Relaxed structures from a DFT study of a free-standing (101) film of 5 cation layers cut from tetragonal (P42/nmc) HfO2; indexed on a 3.6 × 3.6 × 5.2 Å cell, with 2 H2O taken up on each face per 45 Å² cell

They can include metastable forms, forms that only their symmetry keeps from distorting, and reference structures, such as a clean host or a free molecule. Many lattices were held, and may come from another functional. Learned potentials proposed many of the starting structures, and made any amorphous part.

A film (8 H, 20 Hf and 44 O atoms), relaxed in r2SCAN+rVV10:
72
Lattice="7.1306 0 0 3.5653 6.2695 0 0 0 31.2" pbc="T T F"
H 1.566 1.579 7.006
H 5.056 0.642 7.256
O 5.725 1.114 7.761
O 2 1.953 7.775
H 6.982 0.197 8.012
H 8.958 3.347 8.167
O 4.155 6.009 8.517
O 8.882 4.179 8.772
O 5.28 3.567 9.123
O 3.617 0.104 9.202
Hf 1.792 1.119 9.636
Hf 5.173 1.493 9.675
Hf 7.011 4.411 9.695
Hf 3.562 4.516 9.863
O 7.193 2.174 10.073
O 3.328 2.426 10.267
O 9.388 5.98 10.636
O 5.3 5.588 10.698
O 7.442 4.283 11.624
O 5.272 1.799 11.969
O 3.577 4.341 11.981
O 1.715 1.534 12.065
Hf 3.44 2.416 12.641
Hf 8.913 5.583 12.599
Hf 7.09 2.498 12.672
Hf 5.226 5.686 12.744
O 3.565 0.17 13.184
O 7.037 0.302 13.291
O 5.6 3.839 13.543
O 8.865 3.71 13.556
O 3.6 2.323 14.676
O 7.151 2.332 14.763
O 8.91 5.834 15.012
O 5.315 5.937 15.005
Hf 3.585 0.457 15.601
Hf 7.079 0.475 15.631
Hf 5.405 3.59 15.57
Hf 8.898 3.61 15.6
O 3.604 4.4 16.195
O 7.138 4.502 16.189
O 5.334 1.734 16.44
O 1.758 1.743 16.524
O 3.621 0.355 17.645
O 6.89 0.23 17.659
O 5.446 3.764 17.911
O 8.919 3.897 18.015
Hf 5.394 1.568 18.531
Hf 3.692 4.651 18.456
Hf 1.913 1.649 18.558
Hf 7.137 4.751 18.603
O 3.638 2.533 19.135
O 7.214 2.269 19.231
O 5.344 5.994 19.221
O 8.611 6.05 19.576
O 3.62 4.747 20.503
O 6.662 4.355 20.566
O 2.026 1.64 20.933
O 5.293 1.892 21.123
Hf 5.358 5.819 21.338
Hf 7.313 2.572 21.525
Hf 9.039 5.923 21.505
Hf 3.562 2.946 21.564
O 8.868 3.961 21.999
O 7.204 0.498 22.078
O 7.169 6.156 22.428
O 4.765 4.325 22.683
H 3.528 0.719 23.033
H 5.502 3.867 23.189
O 3.356 2.112 23.425
O 6.76 2.95 23.44
H 7.429 3.421 23.945
H 3.789 2.487 24.194

A film (8 H, 20 Hf and 44 O atoms), relaxed in r2SCAN+rVV10:
72
Lattice="7.1306 0 0 3.5653 6.2695 0 0 0 31.2" pbc="T T F"
H 5.531 2.392 6.977
O 5.646 1.474 7.235
H 8.003 1.671 7.189
H 3.497 0.072 7.608
O 1.508 1.152 7.695
H 3.81 6.207 7.899
O 10.291 5.755 8.489
O 7.271 6.259 8.547
O 5.643 3.522 8.873
Hf 5.532 1.213 9.224
O 9.019 3.492 9.329
Hf 2.031 1.385 9.634
Hf 3.887 4.232 9.642
Hf 7.277 4.451 9.736
O 3.904 2.153 10.126
O 7.205 1.714 10.274
O 5.404 5.685 10.305
O 8.568 5.869 10.652
O 6.742 3.977 11.604
O 3.621 4.407 11.611
O 2.088 1.472 11.869
Hf 5.478 5.513 12.436
O 5.415 1.568 12.491
Hf 7.397 2.278 12.534
Hf 9.121 5.715 12.641
Hf 3.689 2.571 12.68
O 0.285 0.24 13.201
O 8.937 3.712 13.232
O 7.187 5.971 13.353
O 4.932 3.948 13.696
O 3.128 2.008 14.535
O 7.15 2.5 14.559
O 9.201 5.756 14.86
Hf 9.016 3.552 15.388
Hf 3.813 0.334 15.53
O 5.387 5.884 15.471
Hf 7.23 0.655 15.62
Hf 5.559 3.755 15.656
O 5.348 1.756 16.196
O 7.404 4.559 16.204
O 3.595 3.974 16.336
O 1.347 1.998 16.667
O 6.661 0.062 17.483
O 3.575 0.537 17.552
O 5.611 3.782 17.832
Hf 5.433 1.607 18.37
O 8.923 3.933 18.464
Hf 3.774 4.647 18.457
Hf 1.962 1.803 18.647
Hf 7.185 4.941 18.614
O 5.315 6.062 19.126
O 3.801 2.609 19.165
O 7.144 2.033 19.319
O 4.901 0.026 19.623
O 6.595 4.376 20.484
O 3.592 4.88 20.487
O 2.061 1.736 20.87
Hf 5.348 5.905 21.304
O 5.274 1.974 21.412
Hf 7.3 2.657 21.543
Hf 9.05 6.075 21.517
Hf 3.558 3.067 21.595
O 8.836 4.085 21.961
O 7.262 0.594 22.093
O 7.138 6.217 22.412
O 4.758 4.439 22.683
H 3.454 0.784 22.997
H 5.509 3.978 23.18
O 3.18 2.196 23.41
O 6.777 3.106 23.452
H 7.452 3.623 23.901
H 3.554 2.54 24.223
